Relaxed crystal structures

Li3Cr2O5 (C2), relaxed in r2SCAN:
{"group": "C2", "cell": {"a": 5.054, "b": 14.225, "c": 5.019, "beta": 110.98}, "sites": [["Cr", "2a", 0, 0.202, 0], ["Cr", "2a", 0, 0.3976, 0], ["Cr", "2a", 0, 0.6075, 0], ["Cr", "2b", 0, 0.4992, 0.5], ["Li", "2a", 0, -0.0004, 0], ["Li", "2a", 0, 0.8057, 0], ["Li", "2b", 0, 0.0976, 0.5], ["Li", "2b", 0, 0.2988, 0.5], ["Li", "2b", 0, 0.7086, 0.5], ["Li", "2b", 0, 0.8942, 0.5], ["O", "4c", 0.2695, 0.1016, 0.2418], ["O", "4c", 0.2347, 0.2998, 0.2334], ["O", "4c", 0.2199, 0.502, 0.2462], ["O", "4c", 0.2575, 0.6922, 0.2234], ["O", "4c", 0.2778, 0.9084, 0.2479]]}

Li5Cr3O8 (F222), relaxed in r2SCAN:
{"group": "F222", "cell": {"a": 5.675, "b": 8.256, "c": 11.37}, "sites": [["Cr", "4a", 0, 0, 0], ["Cr", "8h", 0.25, 0.25, 0.1259], ["Li", "4b", 0, 0, 0.5], ["Li", "8h", 0.25, 0.25, 0.632], ["Li", "8g", 0, 0, 0.2538], ["O", "8f", 0, 0.2384, 0], ["O", "16k", 0.2374, 0.0173, 0.1169], ["O", "8j", 0.0232, 0.25, 0.25]]}

Li4Cr3O8 (F222), relaxed in r2SCAN:
{"group": "F222", "cell": {"a": 5.624, "b": 8.399, "c": 11.224}, "sites": [["Cr", "4a", 0, 0, 0], ["Cr", "8h", 0.25, 0.25, 0.1247], ["Li", "8h", 0.25, 0.25, 0.6293], ["Li", "8g", 0, 0, 0.2625], ["O", "8f", 0, 0.2292, 0], ["O", "16k", 0.2324, 0.0273, 0.1176], ["O", "8j", 0.0197, 0.25, 0.25]]}
